Relaxed crystal structures

HoAl3(BO3)4 (R32), relaxed in r2SCAN:
{"group": "R32", "cell": {"a": 9.275, "c": 7.209}, "sites": [["Ho", "3a", 0, 0, 0], ["Al", "9d", 0.5557, 0, 0], ["B", "3b", 0, 0, 0.5], ["B", "9e", 0.4433, 0, 0.5], ["O", "9e", 0.5916, 0, 0.5], ["O", "9e", 0.8512, 0, 0.5], ["O", "18f", 0.0329, 0.2164, 0.1872]]}

HoGa3(BO3)4 (R32), relaxed in r2SCAN:
{"group": "R32", "cell": {"a": 9.439, "c": 7.417}, "sites": [["Ho", "3a", 0, 0, 0], ["Ga", "9d", 0.5508, 0, 0], ["B", "3b", 0, 0, 0.5], ["B", "9e", 0.4469, 0, 0.5], ["O", "9e", 0.5923, 0, 0.5], ["O", "9e", 0.8543, 0, 0.5], ["O", "18f", 0.0269, 0.2115, 0.1824]]}

NaHoTi2O6 (Pmc21), relaxed in r2SCAN:
{"group": "Pmc2_1", "cell": {"a": 7.643, "b": 5.281, "c": 5.433}, "sites": [["Ho", "2a", 0, 0.7366, 0.06], ["Na", "2b", 0.5, 0.7464, 0.9775], ["Ti", "4c", 0.2592, 0.2386, 0.0141], ["O", "2a", 0, 0.8452, 0.4662], ["O", "2b", 0.5, 0.6846, 0.5197], ["O", "4c", 0.1899, 0.4537, 0.2822], ["O", "4c", 0.274, 0.0608, 0.6863]]}

KHoTi2O6 (Pmc21), relaxed in r2SCAN:
{"group": "Pmc2_1", "cell": {"a": 7.735, "b": 5.399, "c": 5.509}, "sites": [["Ho", "2a", 0, 0.7436, 0.06], ["K", "2b", 0.5, 0.7469, 0.9917], ["Ti", "4c", 0.2527, 0.2388, 0.0189], ["O", "2a", 0, 0.8326, 0.4679], ["O", "2b", 0.5, 0.7239, 0.503], ["O", "4c", 0.1914, 0.4628, 0.2759], ["O", "4c", 0.253, 0.0431, 0.7033]]}

KHoTi2O6 (Pmc21), relaxed in PBEsol:
{"group": "Pmc2_1", "cell": {"a": 7.712, "b": 5.373, "c": 5.484}, "sites": [["Ho", "2a", 0, 0.7434, 0.06], ["K", "2b", 0.5, 0.7476, 0.9904], ["Ti", "4c", 0.2524, 0.2393, 0.0175], ["O", "2a", 0, 0.8337, 0.4679], ["O", "2b", 0.5, 0.7232, 0.5023], ["O", "4c", 0.1906, 0.463, 0.277], ["O", "4c", 0.2534, 0.0444, 0.7025]]}

KHoTi2O6 (Pmn21), relaxed in r2SCAN:
{"group": "Pmn2_1", "cell": {"a": 7.658, "b": 5.516, "c": 5.392}, "sites": [["Ho", "2a", 0, 0.8133, 0.985], ["K", "2a", 0, 0.2611, 0.5021], ["Ti", "4b", 0.251, 0.7377, 0.4928], ["O", "2a", 0, 0.2241, 0.0437], ["O", "2a", 0, 0.7354, 0.3988], ["O", "4b", 0.2229, 0.014, 0.7464], ["O", "4b", 0.1991, 0.5487, 0.8065]]}

KHoTi2O6 (Pm), no spin, relaxed in r2SCAN:
{"group": "Pm", "cell": {"a": 5.527, "b": 7.653, "c": 5.394, "beta": 90.88}, "sites": [["Ho", "1a", 0.825, 0, 0.985], ["Ho", "1b", 0.198, 0.5, 0.4809], ["K", "1a", 0.2715, 0, 0.502], ["K", "1b", 0.7487, 0.5, -0.0026], ["Ti", "2c", 0.7551, 0.2501, 0.4903], ["Ti", "2c", 0.2792, 0.2484, 0.9923], ["O", "1a", 0.2335, 0, 0.0429], ["O", "1b", 0.7859, 0.5, 0.5388], ["O", "1a", 0.7398, 0, 0.3967], ["O", "1b", 0.2695, 0.5, 0.8951], ["O", "2c", 0.0176, 0.2205, 0.7433], ["O", "2c", 0.9902, 0.2748, 0.2436], ["O", "2c", 0.5539, 0.1994, 0.8061], ["O", "2c", 0.4559, 0.3013, 0.3026]]}

Na3HoCl6 (R3), relaxed in r2SCAN:
{"group": "R3", "cell": {"a": 6.931, "c": 18.661}, "sites": [["Ho", "3a", 0, 0, 0], ["Na", "3a", 0, 0, 0.5074], ["Na", "3a", 0, 0, 0.3081], ["Na", "3a", 0, 0, 0.8017], ["Cl", "9b", 0.0333, 0.337, 0.0737], ["Cl", "9b", 0.9943, 0.7005, 0.9111]]}

Na3HoCl6 (R-3), no spin, relaxed in r2SCAN:
{"group": "R-3", "cell": {"a": 6.917, "c": 19.264}, "sites": [["Ho", "3a", 0, 0, 0], ["Na", "3b", 0, 0, 0.5], ["Na", "6c", 0, 0, 0.3125], ["Cl", "18f", 0.0339, 0.3322, 0.0756]]}

Ba7Ho2Ti7O24 (R3), relaxed in r2SCAN:
{"group": "R3", "cell": {"a": 11.404, "c": 14.175}, "sites": [["Ho", "3a", 0, 0, 0.997], ["Ho", "3a", 0, 0, 0.2225], ["Ba", "3a", 0, 0, 0.7431], ["Ba", "9b", 0.8358, 0.1645, 0.4149], ["Ba", "9b", 0.1641, 0.8355, 0.5796], ["Ti", "3a", 0, 0, 0.4891], ["Ti", "9b", 0.8297, 0.1698, 0.16], ["Ti", "9b", 0.1629, 0.8354, 0.3234], ["O", "9b", 0.9155, 0.0756, 0.1077], ["O", "9b", 0.7634, 0.2449, 0.2505], ["O", "9b", 0.0798, 0.9167, 0.4243], ["O", "9b", 0.9159, 0.0882, 0.5895], ["O", "9b", 0.0052, 0.2376, 0.2572], ["O", "9b", 0.2456, 0.249, 0.2584], ["O", "9b", 0.3378, 0.4172, 0.4216], ["O", "9b", 0.0742, 0.4135, 0.4206]]}

NaHoTi2O6 (Pmn21), relaxed in PBEsol:
{"group": "Pmn2_1", "cell": {"a": 7.527, "b": 5.467, "c": 5.249}, "sites": [["Ho", "2a", 0, 0.8231, 0.988], ["Na", "2a", 0, 0.2827, 0.5095], ["Ti", "4b", 0.2522, 0.7347, 0.4934], ["O", "2a", 0, 0.2259, 0.082], ["O", "2a", 0, 0.7238, 0.402], ["O", "4b", 0.2099, 0.0371, 0.7247], ["O", "4b", 0.1966, 0.5575, 0.8159]]}

NaHoTi2O6 (Pm), relaxed in r2SCAN:
{"group": "Pm", "cell": {"a": 5.306, "b": 7.531, "c": 5.464, "beta": 90.27}, "sites": [["Ho", "1a", 0.991, 0, 0.066], ["Ho", "1b", 0.0117, 0.5, 0.9496], ["Na", "1a", 0.5172, 0, 0.5556], ["Na", "1b", 0.4932, 0.5, 0.4694], ["Ti", "2c", 0.5078, 0.2475, 0.0178], ["Ti", "2c", 0.0118, 0.2515, 0.513], ["O", "1a", 0.0856, 0, 0.4781], ["O", "1b", 0.913, 0.5, 0.5325], ["O", "1a", 0.4034, 0, 0.9802], ["O", "1b", 0.5921, 0.5, 0.0291], ["O", "2c", 0.713, 0.1958, 0.2848], ["O", "2c", 0.2783, 0.3032, 0.7228], ["O", "2c", 0.804, 0.2079, 0.8101], ["O", "2c", 0.1903, 0.2901, 0.1993]]}

NaHoTi2O6 (Pbcm), relaxed in r2SCAN:
{"group": "Pbcm", "cell": {"a": 5.301, "b": 5.434, "c": 15.293}, "sites": [["Ho", "4d", 0.7373, 0.303, 0.25], ["Na", "4c", 0.7395, 0.25, 0], ["Ti", "8e", 0.2376, 0.2598, 0.1208], ["O", "4d", 0.8437, 0.7089, 0.25], ["O", "4c", 0.3113, 0.25, 0], ["O", "8e", 0.4538, 0.5246, 0.1548], ["O", "8e", 0.06, 0.9296, 0.1145]]}

KHoTi2O6 (Pbcm), relaxed in r2SCAN:
{"group": "Pbcm", "cell": {"a": 5.404, "b": 5.509, "c": 15.463}, "sites": [["Ho", "4d", 0.7438, 0.3119, 0.25], ["K", "4c", 0.745, 0.25, 0], ["Ti", "8e", 0.2386, 0.2713, 0.1236], ["O", "4d", 0.8318, 0.7195, 0.25], ["O", "4c", 0.2745, 0.25, 0], ["O", "8e", 0.4625, 0.528, 0.1541], ["O", "8e", 0.0428, 0.9551, 0.1238]]}

KHoTi2O6 (Cmmm), relaxed in r2SCAN:
{"group": "Cmmm", "cell": {"a": 7.634, "b": 7.777, "c": 7.667}, "sites": [["K", "4i", 0, 0.2472, 0], ["Ho", "4j", 0, 0.2388, 0.5], ["Ti", "8o", 0.2482, 0, 0.2485], ["O", "4g", 0.2776, 0, 0], ["O", "4h", 0.1828, 0, 0.5], ["O", "4k", 0, 0, 0.2259], ["O", "4l", 0, 0.5, 0.3172], ["O", "8m", 0.25, 0.25, 0.2882]]}

KHoTi2O6 (C2/m), relaxed in r2SCAN:
{"group": "C2/m", "cell": {"a": 7.76, "b": 7.621, "c": 7.721, "beta": 90.51}, "sites": [["K", "4i", 0.246, 0, -0.0062], ["Ho", "4i", 0.2298, 0, 0.4947], ["Ti", "8j", 0.003, 0.251, 0.2478], ["O", "4g", 0, 0.2713, 0], ["O", "4h", 0, 0.193, 0.5], ["O", "4i", 0.0333, 0, 0.2378], ["O", "4i", 0.461, 0, 0.3067], ["O", "8j", 0.2455, 0.2849, 0.2853]]}
